Relaxed crystal structures

VTe2 (P-3m1), relaxed in r2SCAN+rVV10:
{"group": "P-3m1", "cell": {"a": 3.69, "c": 6.557}, "sites": [["V", "1a", 0, 0, 0], ["Te", "2d", "1/3", "2/3", 0.2575]]}

VPo2 (C2/m), relaxed in r2SCAN+rVV10:
{"group": "C2/m", "cell": {"a": 6.764, "b": 3.643, "c": 6.926, "beta": 91.12}, "sites": [["V", "2a", 0, 0, 0], ["Po", "4i", 0.3366, 0, 0.2587]]}

MnPo2 (P-3m1), relaxed in r2SCAN+rVV10:
{"group": "P-3m1", "cell": {"a": 4.033, "c": 6.189}, "sites": [["Mn", "1a", 0, 0, 0], ["Po", "2d", "1/3", "2/3", 0.2575]]}

FePo2 (P-3m1), relaxed in r2SCAN+rVV10:
{"group": "P-3m1", "cell": {"a": 3.923, "c": 6.175}, "sites": [["Fe", "1a", 0, 0, 0], ["Po", "2d", "1/3", "2/3", 0.2513]]}

MnTe2 (P-3m1), relaxed in r2SCAN+rVV10:
{"group": "P-3m1", "cell": {"a": 3.922, "c": 5.961}, "sites": [["Mn", "1a", 0, 0, 0], ["Te", "2d", "1/3", "2/3", 0.2528]]}

MnTe2 (P-3m1), relaxed in HSE06+D3:
{"group": "P-3m1", "cell": {"a": 3.887, "c": 5.631}, "sites": [["Mn", "1a", 0, 0, 0], ["Te", "2d", "1/3", "2/3", 0.2703]]}

MnBi2 (P-3m1), relaxed in r2SCAN+rVV10:
{"group": "P-3m1", "cell": {"a": 3.97, "c": 5.845}, "sites": [["Mn", "1a", 0, 0, 0], ["Bi", "2d", "1/3", "2/3", 0.2827]]}

CoPo2 (P-3m1), relaxed in r2SCAN+rVV10:
{"group": "P-3m1", "cell": {"a": 3.846, "c": 5.89}, "sites": [["Co", "1a", 0, 0, 0], ["Po", "2d", "1/3", "2/3", 0.2386]]}

MnPo2 (Pa-3), relaxed in r2SCAN+rVV10:
{"group": "Pa-3", "cell": {"a": 7.113}, "sites": [["Mn", "4a", 0, 0, 0], ["Po", "8c", 0.3786, 0.3786, 0.3786]]}

MnPo2 (R-3m), relaxed in r2SCAN+rVV10:
{"group": "R-3m", "cell": {"a": 3.961, "c": 19.436}, "sites": [["Mn", "3a", 0, 0, 0], ["Po", "6c", 0, 0, 0.2488]]}
